Relaxed surfaces of YTlTe4 (P4/nmm)

Miller indices refer to the conventional cell with roughly a = 4.3 Å, c = 18.7 Å. A slab's termination, or an adsorbate's site, needn't be the most stable one. Unless it was free, the lattice is the bulk crystal's, which may come from another functional.

A (001) slab (8 Te, 2 Tl and 2 Y atoms), relaxed in r2SCAN+rVV10 with the first 4 atoms held:
12
Lattice="4.3296 0 0 0 4.3296 0 0 0 31.5229" pbc="T T F"
Te 1.082 1.082 13.345
Y 3.247 3.247 14.254
Te 3.247 1.082 16.762
Te 1.082 3.247 16.762
Te 3.247 1.082 7.64
Te 1.082 3.247 7.64
Y 1.082 1.082 10.155
Te 3.247 3.247 11.069
Te 3.247 3.247 20.301
Tl 1.082 1.082 20.676
Tl 3.247 3.247 23.389
Te 1.082 1.082 23.853
